Relaxed point defects in O9Ca4V2 (P21/c)

Each is one defect in a periodic cell, named by the atoms that it adds and removes. Nearby atoms may have rearranged, and its site needn't be the most stable one. Unless it was free, the lattice is the bulk crystal's, which may come from another functional.

One O vacancy (Ca16O35V8, charge +2), loosely relaxed in r2SCAN:
59
Lattice="9.6254 0 -0.0028 2.9202 7.149 -5.9909 -2.9202 7.149 5.9909" pbc="T T T"
O 9.609 5.443 -4.408
Ca 5.283 6.819 -4.376
V 9.063 7.057 -4.26
Ca 2.046 8.837 -4.055
O 7.413 7.251 -3.94
O 4.588 4.599 -3.537
O 2.949 6.752 -3.458
O 9.86 7.669 -2.847
O 8.168 9.918 -2.483
O 5.271 7.241 -2.032
V 3.586 7.198 -1.883
Ca 10.4 5.645 -1.845
Ca 3.599 3.773 -1.565
O 8.075 5.262 -1.536
O 2.904 8.733 -1.541
Ca 3.623 10.963 -1.527
Ca 10.211 2.218 -1.381
Ca 7.463 7.5 -1.45
V 7.459 3.665 -1.349
V 7.543 10.915 -1.239
O 8.216 12.524 -1.157
Ca 0.615 9.146 -1.13
O 5.807 3.529 -1.03
O 5.872 10.832 -1.029
O 2.979 6.034 -0.784
O 2.781 13.223 -0.565
O 1.251 4.091 -0.214
O 1.202 11.122 -0.106
O 9.624 7.147 -0.02
O 8.264 3.076 0.075
O 8.215 10.143 0.156
O 6.758 0.937 0.503
O 6.601 8.124 0.724
O 3.693 3.395 0.827
O 3.756 10.648 0.836
V 2.037 3.359 1.14
Ca 8.947 5.073 1.073
O 1.334 1.76 1.174
Ca 5.886 3.218 1.323
V 2.125 10.596 1.273
Ca 8.982 12.011 1.31
Ca 2.09 6.765 1.403
Ca 5.936 10.396 1.356
O 6.634 5.422 1.554
O 1.506 9.03 1.629
V 5.98 6.987 1.844
Ca -0.812 8.597 1.789
O 4.296 6.994 1.986
O 1.563 4.431 2.377
O -0.291 6.572 2.785
O -1.319 3.574 2.988
O -1.398 10.687 2.989
O 6.607 7.462 3.411
O 5.108 9.73 3.439
O 2.145 6.99 3.924
Ca 7.517 5.366 4.001
V 0.488 7.136 4.23
Ca 4.27 7.459 4.305
O -0.08 8.727 4.458

One Ca vacancy (Ca15O36V8, charge -2), loosely relaxed in r2SCAN:
59
Lattice="9.6254 0 -0.0028 2.9202 7.149 -5.9909 -2.9202 7.149 5.9909" pbc="T T T"
Ca 5.112 6.854 -4.373
V 8.972 7.104 -4.358
O 4.439 9.042 -4.255
Ca 2.081 8.76 -4.237
O 7.32 7.131 -3.952
O 4.367 4.599 -3.629
O 2.908 6.799 -3.157
O 10.737 10.464 -3.051
O 10.877 3.739 -2.986
O 9.904 7.403 -2.937
O 7.986 9.477 -2.341
O 8.098 5.102 -2.048
O 5.251 7.099 -1.899
V 3.586 7.277 -1.656
Ca 10.285 5.586 -1.459
Ca 7.477 7.305 -1.452
V 7.502 3.636 -1.355
Ca 3.593 3.882 -1.401
O 3.031 8.874 -1.36
V 7.574 10.741 -1.274
Ca 3.801 11.065 -1.322
Ca 10.195 2.053 -1.222
Ca 0.639 9.159 -1.244
O 5.838 3.67 -0.993
O 5.934 10.748 -0.842
O 2.925 6.158 -0.519
O 3.061 13.296 -0.496
O 1.496 11.162 -0.306
O 9.423 7.322 -0.174
O 1.495 3.922 -0.119
O 9.394 0.111 0.03
O 8.396 3.259 0.049
O 8.472 10.363 0.164
O 6.53 1.228 0.594
O 6.542 8.337 0.6
O 6.64 12.8 0.917
O 3.839 3.42 1.01
O 3.78 10.722 1.082
V 2.096 10.624 1.225
O 6.582 5.614 1.297
Ca 8.932 12.377 1.261
V 2.187 3.439 1.379
Ca 6.065 3.387 1.461
O 1.465 9.047 1.501
Ca 8.757 8.527 1.645
Ca 6.042 10.63 1.647
Ca 2.12 6.771 1.66
V 5.99 7.143 1.716
O 4.329 7.146 2.069
O 1.816 4.577 2.599
O -0.02 6.69 2.838
O 6.905 7.543 3.146
O 5.074 9.512 3.583
Ca 7.648 5.388 3.709
O 5.298 5.077 4.127
O 2.324 7.263 4.059
V 0.653 7.278 4.315
Ca 4.598 7.284 4.599
O -0.029 8.839 4.567

One V vacancy (Ca16O36V7, charge -5), loosely relaxed in r2SCAN:
59
Lattice="9.6254 0 -0.0028 2.9202 7.149 -5.9909 -2.9202 7.149 5.9909" pbc="T T T"
Ca 5.093 7.077 -4.547
V 9.006 7.153 -4.41
Ca 2.091 8.769 -4.1
O 7.357 7.147 -4.05
O 4.374 4.47 -3.448
O 2.831 6.68 -3.161
O 10.803 3.677 -3.058
O 9.882 7.508 -2.959
O 1.457 10.735 -2.942
O 8.109 9.409 -2.296
O 8.224 5.1 -2.124
O 5.318 7.302 -2.124
V 3.667 7.232 -1.755
Ca 0.898 5.6 -1.732
Ca 7.505 7.249 -1.49
Ca 3.539 10.96 -1.46
V 7.555 3.678 -1.408
O 2.896 8.728 -1.366
V 7.491 10.69 -1.345
O 5.823 10.665 -1.054
Ca 3.717 3.638 -1.039
O 5.951 3.905 -0.983
Ca 0.587 9.065 -1.025
Ca 0.875 2.262 -0.719
O 3.349 6.037 -0.615
O 2.968 13.242 -0.608
O 9.351 7.126 -0.237
O 1.273 11.211 -0.134
O 9.426 14.065 -0.064
O 1.389 4.373 -0.038
O 8.406 3.251 0.054
O 8.288 10.368 0.166
O 6.631 1.278 0.574
O 6.466 8.407 0.652
O 6.669 12.809 0.939
O 3.721 10.69 0.994
O 4.13 3.607 1.084
Ca 8.992 12.277 1.236
Ca -0.358 5.159 1.303
O 6.811 5.698 1.288
V 2.039 10.601 1.302
O 1.231 1.815 1.417
O 1.351 9.05 1.421
Ca 6.16 3.471 1.54
Ca 2.867 5.235 1.541
Ca 5.965 10.625 1.56
V 6.009 7.156 1.742
O 4.349 6.981 1.995
Ca -0.903 8.828 2.056
O -0.615 6.802 2.798
O 1.263 5.34 3.086
O 6.622 7.672 3.266
O 4.837 9.563 3.479
O 5.17 5.024 4.015
V 0.726 6.959 4.044
Ca 7.511 5.677 4.175
O 2.355 7.385 4.272
O 0.011 8.687 4.336
Ca 4.602 7.338 4.537

One V vacancy (Ca16O36V7, charge -4, atomic moments summing to 0.9 μB), loosely relaxed in r2SCAN:
59
Lattice="9.6254 0 -0.0028 2.9202 7.149 -5.9909 -2.9202 7.149 5.9909" pbc="T T T"
Ca 5.159 6.85 -4.539
V 9.018 7.148 -4.4
Ca 2.05 8.769 -4.128
O 7.367 7.146 -4.046
O 4.365 4.485 -3.458
O 2.81 6.69 -3.152
O 10.795 3.662 -3.05
O 9.887 7.532 -2.954
O 1.481 10.716 -2.955
O 8.134 9.477 -2.293
O 5.312 7.31 -2.17
O 8.198 5.132 -2.078
V 3.666 7.236 -1.76
Ca 0.893 5.614 -1.696
Ca 7.506 7.304 -1.489
V 7.513 3.708 -1.386
O 2.94 8.764 -1.419
Ca 3.574 11.004 -1.403
V 7.513 10.726 -1.301
Ca 0.784 2.264 -0.999
Ca 3.662 3.607 -0.964
Ca 0.618 9.085 -1.046
O 5.845 10.68 -1.018
O 5.908 3.91 -0.942
O 3.322 6.057 -0.608
O 2.978 13.246 -0.631
O 9.363 7.144 -0.23
O 1.277 11.23 -0.125
O 1.384 4.297 -0.033
O 9.525 14.167 0.04
O 8.381 3.258 0.055
O 8.3 10.345 0.195
O 6.635 1.265 0.566
O 6.483 8.368 0.664
O 3.726 10.733 1.01
O 6.695 12.804 0.971
O 1.199 1.589 1.1
O 4.068 3.605 1.168
Ca -0.37 5.144 1.291
V 2.045 10.603 1.307
Ca 8.986 12.251 1.274
O 6.802 5.666 1.383
O 1.387 9.041 1.396
Ca 6.121 3.451 1.543
Ca 2.852 5.299 1.541
Ca 5.966 10.608 1.571
V 6.024 7.146 1.783
O 4.362 6.991 2.037
Ca -0.863 8.795 1.982
O -0.625 6.786 2.774
O 1.252 5.327 3.075
O 6.624 7.688 3.312
O 4.834 9.593 3.498
V 0.718 6.97 4.014
Ca 7.536 5.649 4.138
O 5.211 5.1 4.169
O 2.349 7.393 4.227
O 0.015 8.685 4.267
Ca 4.55 7.39 4.505

One interstitial O atom (Ca16O37V8, charge -2), loosely relaxed in r2SCAN:
61
Lattice="9.6254 0 -0.0028 2.9202 7.149 -5.9909 -2.9202 7.149 5.9909" pbc="T T T"
Ca 5.078 6.789 -4.475
V 9.009 7.164 -4.309
Ca 2.147 8.748 -4.2
O 7.329 7.108 -4.087
O 4.394 4.665 -3.577
O 2.678 6.664 -3.086
O 9.735 7.547 -2.79
O 7.897 9.511 -2.412
O 8.185 4.985 -2.201
O 5.175 7.149 -2.024
O 2.935 8.954 -1.77
V 3.509 7.328 -1.723
Ca 0.812 5.651 -1.637
Ca 3.919 3.671 -1.529
Ca 7.421 7.234 -1.52
V 7.419 10.771 -1.354
V 7.655 3.608 -1.314
Ca 10.223 9.387 -1.286
Ca 3.583 11.065 -1.264
Ca 0.745 2.048 -1.249
O 3.038 1.61 -0.975
O 5.781 10.852 -0.942
O 6.053 3.71 -0.78
O 2.925 13.212 -0.613
O 2.894 6.485 -0.382
O 1.678 4.006 -0.328
O 9.157 6.88 -0.095
O 1.292 11.233 -0.05
O 9.535 14.288 -0.002
O 8.673 3.365 0.079
O 8.276 10.35 0.076
O 6.445 8.394 0.61
O 6.682 1.308 0.697
O 1.262 8.906 0.763
O 3.728 10.536 1.028
O 6.603 5.661 1.064
O 6.774 12.845 1.107
O 3.838 3.63 1.206
V 2.162 3.516 1.254
Ca -0.564 12.143 1.311
Ca -0.69 5.235 1.436
O 1.507 1.929 1.494
V 2.084 10.37 1.509
Ca 6.016 3.489 1.625
Ca 8.743 8.634 1.572
Ca 5.981 10.633 1.618
V 6.057 7.142 1.712
Ca 2.271 7.18 1.803
O 4.454 7.124 2.245
O 1.433 4.606 2.373
O 0.139 6.977 2.825
O 8.031 10.596 2.88
O 7.939 3.714 2.952
O 2.079 9.414 2.983
O 7.098 7.478 3.069
O 5.172 9.409 3.721
O 5.216 5.091 4.09
Ca 7.477 5.606 4.401
O 2.399 6.992 4.372
V 0.74 7.282 4.419
Ca 4.61 7.288 4.687

One interstitial Ca atom (Ca17O36V8, charge +2), loosely relaxed in r2SCAN:
61
Lattice="9.6254 0 -0.0028 2.9202 7.149 -5.9909 -2.9202 7.149 5.9909" pbc="T T T"
Ca 5.155 6.951 -4.332
V 8.916 7.142 -4.208
Ca 11.613 8.741 -4.09
O 7.316 6.899 -3.755
O 4.483 4.771 -3.641
O 1.513 3.723 -3.062
O 2.861 6.816 -3.134
O 9.857 7.553 -2.819
O 7.913 9.41 -2.414
O 5.244 7.273 -1.925
Ca 0.906 5.632 -1.723
V 3.586 7.266 -1.636
Ca 3.566 3.829 -1.517
Ca 3.665 10.975 -1.494
O 5.923 3.477 -1.383
O 8.267 5.26 -1.448
Ca 7.415 7.341 -1.352
V 7.508 10.711 -1.395
V 7.611 3.706 -1.256
O 2.905 8.801 -1.247
Ca 10.141 1.88 -1.086
Ca 0.587 9.15 -1.147
O 5.88 10.905 -0.95
O 3.032 6.02 -0.584
O 3.107 13.268 -0.452
O 1.445 11.159 -0.286
O 1.275 3.975 -0.175
O 9.391 14.161 -0.099
O 0.092 7.175 0.106
O 8.408 10.406 0.062
O 8.254 3.076 0.197
O 6.609 8.414 0.615
O 6.323 1.232 0.672
O 3.75 3.447 0.89
O 6.747 12.888 1.05
O 6.617 5.668 1.055
V 2.095 3.445 1.247
Ca 8.933 5.09 1.19
O 3.795 10.613 1.192
V 2.103 10.762 1.23
Ca -0.567 12.305 1.317
Ca 2.011 6.735 1.391
Ca 6.164 10.67 1.446
O 1.38 1.907 1.553
V 6.024 7.173 1.644
Ca 5.925 3.483 1.675
O 1.479 9.213 1.741
O 4.324 7.266 1.883
Ca -0.856 8.719 1.885
O 1.585 4.589 2.423
O 8.021 3.607 2.927
O -0.134 6.616 2.899
Ca 3.39 8.968 2.971
O 6.91 7.555 3.077
O 5.384 9.823 3.539
O 5.241 4.966 3.837
O 2.334 7.247 3.961
Ca 7.5 5.593 4.161
V 0.643 7.21 4.318
O -0.072 8.753 4.541
Ca 4.377 6.776 5.017

One interstitial Ca atom (Ca17O36V8, charge +1, atomic moments summing to 0.9 μB), loosely relaxed in r2SCAN:
61
Lattice="9.6254 0 -0.0028 2.9202 7.149 -5.9909 -2.9202 7.149 5.9909" pbc="T T T"
Ca 5.152 6.926 -4.327
V 8.925 7.132 -4.206
Ca 1.998 8.751 -4.099
O 7.321 6.902 -3.754
O 4.462 4.782 -3.593
O 1.509 3.727 -3.062
O 2.861 6.824 -3.134
O 9.865 7.563 -2.821
O 7.924 9.419 -2.414
O 5.253 7.287 -1.92
Ca 0.905 5.633 -1.73
V 3.592 7.279 -1.641
Ca 3.59 3.831 -1.519
O 8.297 5.26 -1.475
O 5.883 3.417 -1.37
V 7.508 10.717 -1.393
Ca 3.644 10.996 -1.446
V 7.585 3.711 -1.274
Ca 7.442 7.324 -1.337
O 2.909 8.814 -1.269
Ca 10.119 1.911 -1.101
Ca 0.598 9.173 -1.135
O 5.877 10.901 -0.965
O 3.029 6.041 -0.581
O 3.115 13.285 -0.456
O 1.43 11.165 -0.284
O 1.296 3.987 -0.172
O 9.415 14.165 -0.088
O 0.059 7.175 0.1
O 8.393 10.402 0.065
O 8.269 3.067 0.203
O 6.602 8.399 0.625
O 6.317 1.221 0.67
O 3.76 3.457 0.904
O 6.622 5.654 1.033
O 6.748 12.878 1.058
Ca 8.929 5.071 1.181
O 3.819 10.62 1.154
V 2.101 3.444 1.252
V 2.098 10.77 1.259
Ca -0.56 12.292 1.315
Ca 1.985 6.753 1.398
O 1.398 1.898 1.536
Ca 6.136 10.663 1.46
Ca 5.948 3.467 1.636
V 6.013 7.149 1.647
O 1.44 9.185 1.742
O 4.309 7.23 1.895
Ca -0.857 8.729 1.889
O 1.583 4.582 2.431
O 8.019 3.612 2.939
O -0.131 6.612 2.896
Ca 3.39 9.007 2.92
O 6.898 7.529 3.083
O 5.388 9.775 3.536
O 5.24 4.98 3.852
O 2.345 7.252 3.951
Ca 7.508 5.588 4.182
V 0.651 7.225 4.307
O -0.078 8.758 4.538
Ca 4.398 6.811 5.007

One interstitial V atom (Ca16O36V9, charge +5), relaxed in r2SCAN:
61
Lattice="9.6254 0 -0.0028 2.9202 7.149 -5.9909 -2.9202 7.149 5.9909" pbc="T T T"
Ca 5.105 7.24 -4.428
V 8.934 7.168 -4.286
Ca 11.636 8.861 -4.292
O 7.292 6.979 -3.966
O 4.317 9.376 -3.821
O 4.495 4.89 -3.695
O 2.774 6.983 -3.176
O 9.732 7.483 -2.798
O 7.95 9.477 -2.383
O 8.173 4.952 -2.011
O 5.215 7.218 -1.954
O 5.769 3.244 -1.764
Ca 10.436 5.553 -1.716
V 3.559 7.202 -1.663
Ca 3.755 10.715 -1.75
Ca 3.511 3.706 -1.473
Ca 7.427 7.278 -1.543
Ca 0.668 1.885 -1.371
V 7.549 10.784 -1.371
V 7.421 3.605 -1.347
Ca 10.253 9.185 -1.311
O 2.904 1.415 -0.879
O 2.912 8.606 -0.896
O 5.917 10.902 -0.913
O 2.979 5.858 -0.72
O 3.389 13.054 -0.659
O 1.717 11.025 -0.191
O 1.019 3.812 -0.08
O 8.544 10.52 0.044
O -0.01 7.146 0.052
O 7.83 3.472 0.259
O 6.634 8.462 0.549
O 6.453 1.302 0.671
O 6.417 5.772 0.834
O 3.665 3.535 0.891
O 6.825 12.932 0.988
Ca 2.037 6.918 1.105
V 2.025 3.6 1.331
Ca 8.91 5.22 1.325
V 2.233 10.804 1.383
Ca 6.17 10.789 1.433
Ca -0.568 12.387 1.385
V 5.988 7.249 1.523
Ca 8.784 8.756 1.633
Ca 5.816 3.55 1.717
O 3.903 10.403 1.723
O 4.206 7.712 1.951
O 1.678 9.225 2.048
O 1.605 4.937 2.319
O -0.071 6.951 2.944
O 6.919 7.423 2.933
O 8.153 3.641 3.006
V 3.385 8.929 2.951
O -1.438 10.693 2.978
O 5.267 5.041 3.82
O 2.545 7.694 3.909
O 5.038 9.222 3.852
Ca -2.03 5.549 4.302
V 0.77 7.245 4.39
Ca 4.582 6.935 5.003
O 6.711 7.136 5.918

One interstitial V atom (Ca16O36V9, charge +4, atomic moments summing to 0.9 μB), loosely relaxed in r2SCAN:
61
Lattice="9.6254 0 -0.0028 2.9202 7.149 -5.9909 -2.9202 7.149 5.9909" pbc="T T T"
Ca 5.095 7.195 -4.437
V 8.94 7.175 -4.276
Ca 11.651 8.891 -4.302
O 7.293 7.024 -3.961
O 4.345 9.357 -3.823
O 4.434 4.845 -3.692
O 2.783 6.997 -3.199
O 9.737 7.47 -2.783
O 7.964 9.481 -2.383
O 8.163 4.95 -2.027
O 5.21 7.179 -1.965
O 5.758 3.293 -1.73
Ca 10.407 5.544 -1.684
V 3.552 7.199 -1.675
Ca 3.754 10.734 -1.746
Ca 3.514 3.723 -1.505
Ca 7.416 7.274 -1.518
Ca 10.291 1.877 -1.398
V 7.563 10.781 -1.361
V 7.419 3.6 -1.341
Ca 0.641 9.184 -1.29
O 2.905 1.447 -0.914
O 2.926 8.624 -0.938
O 5.927 10.905 -0.916
O 2.943 5.865 -0.736
O 3.406 13.092 -0.628
O 1.738 11.038 -0.211
O 0.993 3.789 -0.069
O 8.559 10.51 0.049
O -0.021 7.123 0.05
O 7.814 3.504 0.276
O 6.63 8.486 0.558
O 6.485 1.313 0.697
O 6.391 5.78 0.825
O 3.666 3.545 0.873
O 6.804 12.933 0.977
Ca 2.074 6.936 1.147
V 2.028 3.587 1.322
Ca 8.905 5.239 1.33
V 2.188 10.757 1.381
Ca 6.148 10.774 1.447
Ca -0.597 12.385 1.391
V 5.972 7.261 1.536
Ca 8.777 8.729 1.639
Ca 5.814 3.579 1.7
O 3.874 10.392 1.746
O 4.234 7.628 1.894
O 1.588 9.205 1.951
O 1.615 4.918 2.317
O -0.038 6.927 2.946
O 6.966 7.406 2.928
O -1.449 3.643 3.015
V 3.409 8.955 2.981
O 8.155 10.706 2.973
O 5.287 5.037 3.838
O 2.547 7.691 3.945
O 5.088 9.222 3.891
Ca -2.009 5.567 4.306
V 0.793 7.266 4.391
Ca 4.591 6.951 4.983
O 6.729 7.123 5.921

O in place of one Ca atom (Ca15O37V8, charge -2), loosely relaxed in r2SCAN:
60
Lattice="9.6254 0 -0.0028 2.9202 7.149 -5.9909 -2.9202 7.149 5.9909" pbc="T T T"
Ca 5.071 6.904 -4.46
V 9.004 7.061 -4.334
Ca 2.088 8.747 -4.233
O 4.423 9.081 -4.132
O 7.336 7.137 -3.976
O 4.412 4.543 -3.571
O 2.83 6.727 -3.203
O 10.759 10.513 -3.071
O 9.883 7.435 -2.91
O 7.972 9.503 -2.389
O 8.086 5.11 -1.982
O 5.165 7.059 -1.963
V 3.501 7.23 -1.707
Ca 7.33 7.323 -1.599
Ca 10.26 5.563 -1.383
O 2.932 8.828 -1.426
Ca 3.745 11.008 -1.355
V 7.515 3.604 -1.348
Ca 3.624 3.823 -1.322
Ca 10.243 9.29 -1.299
V 7.53 10.75 -1.306
Ca 0.66 1.979 -1.232
O 3.012 1.609 -0.862
O 5.858 3.601 -0.933
O 5.889 10.743 -0.886
O 2.877 6.128 -0.546
O 9.286 7.469 -0.385
O 1.442 11.22 -0.26
O 3.298 13.145 -0.333
O 1.508 3.858 -0.142
O 9.576 0.018 0.003
O 8.456 3.142 0.002
O 8.411 10.332 0.123
O 6.518 8.28 0.527
O 6.611 1.145 0.586
O 0.001 6.474 0.648
O 3.808 3.562 1.147
O 3.757 10.576 1.054
O 6.697 12.711 1.061
V 2.079 10.591 1.236
Ca 9.007 12.308 1.179
O 6.501 5.555 1.268
V 2.138 3.471 1.411
O 1.379 9.028 1.445
Ca 6.043 3.332 1.477
V 5.937 7.098 1.649
Ca 6.046 10.524 1.596
Ca 8.705 8.518 1.675
Ca 2.058 6.774 1.766
O 4.286 7.148 2.014
O 1.657 4.619 2.587
O 8.038 10.547 2.971
O 6.799 7.524 3.105
O -0.137 6.864 3.172
O 5.028 9.528 3.525
Ca 7.619 5.453 3.728
O 2.378 7.288 4.092
O 5.275 5.097 4.157
Ca 4.64 7.328 4.531
V 0.744 7.267 4.577

O in place of one Ca atom (Ca15O37V8, charge -1, atomic moments summing to 0.8 μB), loosely relaxed in r2SCAN:
60
Lattice="9.6254 0 -0.0028 2.9202 7.149 -5.9909 -2.9202 7.149 5.9909" pbc="T T T"
O 12.452 7.201 -5.931
O 9.657 5.546 -4.65
Ca 5.02 6.845 -4.551
V 8.943 7.061 -4.257
Ca 2.071 8.73 -4.173
O 7.255 7.066 -4.093
O 4.335 4.51 -3.555
O 2.622 6.614 -3.085
O 10.771 10.456 -2.949
O 9.597 7.484 -2.711
O 7.887 9.57 -2.357
O 5.14 7.187 -2.209
Ca 10.409 5.381 -1.966
O 8.104 5.144 -1.908
V 3.519 7.221 -1.721
Ca 7.286 7.329 -1.637
O 8.264 12.264 -1.566
O 2.911 8.802 -1.429
Ca 3.705 10.994 -1.37
Ca 3.736 3.876 -1.282
V 7.548 3.651 -1.245
Ca 10.193 9.232 -1.217
V 7.5 10.758 -1.199
Ca 0.625 2.029 -1.078
O 5.902 3.699 -0.809
O 5.861 10.858 -0.785
O 2.991 13.22 -0.605
O 3.214 6.139 -0.447
O 1.585 4.019 -0.2
O 1.353 11.195 -0.209
O 0.495 6.687 -0.008
O 8.472 3.187 0.115
O 9.008 7.44 0.071
O 8.355 10.233 0.216
O 6.429 8.221 0.51
O 6.63 1.118 0.679
O 3.719 10.675 1.033
Ca 9.027 12.337 1.001
O 3.827 3.381 1.068
V 2.155 3.444 1.324
V 2.047 10.575 1.256
O 1.438 8.972 1.428
O 1.437 1.888 1.528
O 6.647 5.542 1.46
Ca 6.061 3.333 1.552
Ca 5.952 10.468 1.617
Ca 2.225 6.697 1.709
V 6.028 7.094 1.741
Ca -0.862 8.775 2.048
O 4.392 7.07 2.187
O 1.752 4.518 2.589
O 0.032 6.729 2.8
O 7.845 10.576 3.022
O 6.913 7.602 3.164
O 4.981 9.55 3.628
Ca 7.686 5.448 3.74
O 2.375 7.182 4.107
V 0.697 7.24 4.295
O 0.036 8.824 4.519
Ca 4.638 7.361 4.575

O in place of one V atom (Ca16O37V7, charge +1), loosely relaxed in r2SCAN:
60
Lattice="9.6254 0 -0.0028 2.9202 7.149 -5.9909 -2.9202 7.149 5.9909" pbc="T T T"
O 2.943 7.148 -5.909
O 9.65 5.646 -4.557
Ca 5.274 6.549 -4.284
V 9.013 7.218 -4.269
Ca 2.067 8.905 -4.076
O 7.349 7.314 -3.967
O 4.445 4.381 -3.387
O 2.719 6.692 -3.151
O 9.803 7.794 -2.84
O 7.969 9.721 -2.332
O 5.147 7.104 -1.982
O 1.607 3.973 -1.9
O 8.036 5.197 -1.901
Ca 10.279 5.946 -1.661
V 3.475 7.282 -1.736
O 2.893 8.911 -1.645
Ca 3.712 11.054 -1.523
Ca 7.338 7.449 -1.414
O 8.272 12.421 -1.394
V 7.601 3.66 -1.284
Ca 0.742 2.03 -1.217
V 7.501 10.884 -1.176
Ca 3.761 3.946 -1.113
Ca 0.557 9.275 -1.13
O 5.84 10.954 -0.886
O 5.986 3.556 -0.765
O 2.798 6.255 -0.53
O 3.002 13.236 -0.515
O 8.692 3.283 0.035
O 9.269 7.166 -0.046
O 1.243 11.181 -0.01
O 8.247 10.249 0.249
O 6.692 1.233 0.609
O 6.387 8.348 0.61
O 0.983 0.972 0.755
O 3.726 10.73 0.973
O 6.593 5.615 1.128
O 3.613 4.158 1.263
Ca 8.882 5.139 1.302
V 2.096 10.491 1.349
Ca -0.622 12.178 1.322
O 2.366 3.417 1.423
O 1.585 8.854 1.435
Ca 5.915 10.551 1.522
Ca 5.844 3.455 1.643
Ca 2.388 6.463 1.741
V 6.057 7.121 1.74
Ca -0.731 8.503 1.787
O 1.399 4.323 2.07
O 4.453 7.088 2.255
O 8.062 10.504 2.758
O 0.104 6.573 2.87
O 7.96 3.721 2.983
O 7.059 7.506 3.126
O 5.142 9.592 3.586
O 2.421 6.986 4.163
Ca -2.006 5.595 4.302
V 0.76 7.206 4.354
O 0.197 8.812 4.506
Ca 4.568 7.461 4.569

O in place of one V atom (Ca16O37V7, charge -1), loosely relaxed in r2SCAN:
60
Lattice="9.6254 0 -0.0028 2.9202 7.149 -5.9909 -2.9202 7.149 5.9909" pbc="T T T"
O 9.676 5.622 -4.655
Ca 5.186 6.574 -4.509
V 8.987 7.177 -4.385
O 7.318 7.174 -4.159
Ca 2.009 8.848 -4.052
O 4.403 4.392 -3.413
O 2.703 6.583 -3.052
O 9.72 7.717 -2.913
O 10.78 10.659 -2.944
O 7.85 9.63 -2.437
O 5.268 7.373 -2.327
Ca 10.298 5.626 -2.038
O 7.968 5.154 -1.8
V 3.659 7.317 -1.799
O 2.961 8.893 -1.644
Ca 7.441 7.437 -1.516
V 7.53 10.824 -1.272
Ca 3.748 11.031 -1.346
Ca 0.7 2.392 -1.237
V 7.362 3.646 -1.233
Ca 0.643 9.164 -1.119
Ca 3.459 3.999 -0.955
O 5.907 10.924 -0.792
O 5.736 3.691 -0.721
O 3.013 13.255 -0.682
O 1.295 4.397 -0.399
O 3.502 6.349 -0.432
O 9.336 7.229 -0.165
O 1.378 11.185 -0.063
O 8.322 3.204 0.139
O 8.425 10.239 0.085
O 0.002 14.092 0.075
O 6.66 1.184 0.496
O 0.825 0.958 0.605
O 6.514 8.311 0.597
Ca -0.39 5.136 0.952
O 3.771 10.733 1.062
Ca -0.597 12.083 1.323
O 6.83 5.618 1.383
O 1.567 8.876 1.413
V 2.117 10.5 1.362
O 3.592 4.15 1.459
Ca 2.439 6.339 1.613
Ca 5.973 10.505 1.566
Ca 5.922 3.498 1.67
V 6.128 7.129 1.775
Ca -0.802 8.623 1.759
O 2.49 3.387 2.044
O 4.493 7.069 2.175
O 1.459 4.353 2.462
O 0.029 6.639 2.714
O 7.926 10.667 2.797
O 6.952 7.647 3.223
O 4.903 9.602 3.613
O 2.394 7.097 4.013
Ca -1.985 5.526 4.076
V 0.721 7.256 4.182
O 5.338 5.195 4.33
O 0.108 8.845 4.421
Ca 4.614 7.406 4.501

O in place of one V atom (Ca16O37V7, charge -3), loosely relaxed in r2SCAN:
60
Lattice="9.6254 0 -0.0028 2.9202 7.149 -5.9909 -2.9202 7.149 5.9909" pbc="T T T"
O 4.182 8.766 -4.618
Ca 5.151 6.906 -4.39
V 9.004 7.135 -4.323
Ca 2.095 8.755 -4.11
O 7.371 7.084 -3.907
O 4.39 4.422 -3.569
O 2.872 6.643 -3.16
O 10.917 3.694 -3.025
O 9.913 7.469 -2.882
O 7.95 9.36 -2.331
O 8.199 5.016 -2.068
O 5.301 7.142 -1.926
V 3.616 7.281 -1.752
Ca 0.875 5.571 -1.651
O 2.938 8.861 -1.568
Ca 3.677 3.719 -1.403
Ca 7.524 7.171 -1.366
Ca 3.733 11.031 -1.364
V 7.528 3.603 -1.319
V 7.514 10.674 -1.333
Ca 0.616 9.092 -1.155
O 5.914 3.798 -0.827
O 5.902 10.708 -0.837
Ca 0.862 1.861 -0.747
O 3.002 6.229 -0.581
O 3.03 13.319 -0.524
O 1.505 11.115 -0.259
O 1.623 4.059 -0.066
O 9.509 6.978 -0.105
O 9.346 13.977 -0.125
O 8.538 3.196 0.034
O 8.543 10.404 0.044
O 6.537 1.272 0.632
O 6.701 8.467 0.732
O 3.796 3.808 0.85
O 6.661 12.799 1.008
O 3.8 10.648 1.051
O 2.457 4.199 1.163
O 6.777 5.703 1.217
V 2.124 10.522 1.229
O 1.475 8.925 1.329
Ca 8.96 12.276 1.289
Ca -0.529 5.054 1.429
Ca 5.898 3.542 1.64
Ca 2.289 6.639 1.563
V 6.08 7.202 1.728
Ca 5.973 10.65 1.726
O 4.404 7.154 1.842
Ca -0.84 8.855 1.965
O -0.705 6.83 2.839
O 7.869 3.536 2.929
O 1.119 5.348 3.05
O 6.578 7.622 3.31
O 4.785 9.511 3.549
O 5.105 4.951 3.838
O 2.319 7.388 3.898
V 0.64 6.995 4.054
Ca 7.437 5.582 4.192
O 0.06 8.728 4.257
Ca 4.517 7.279 4.52
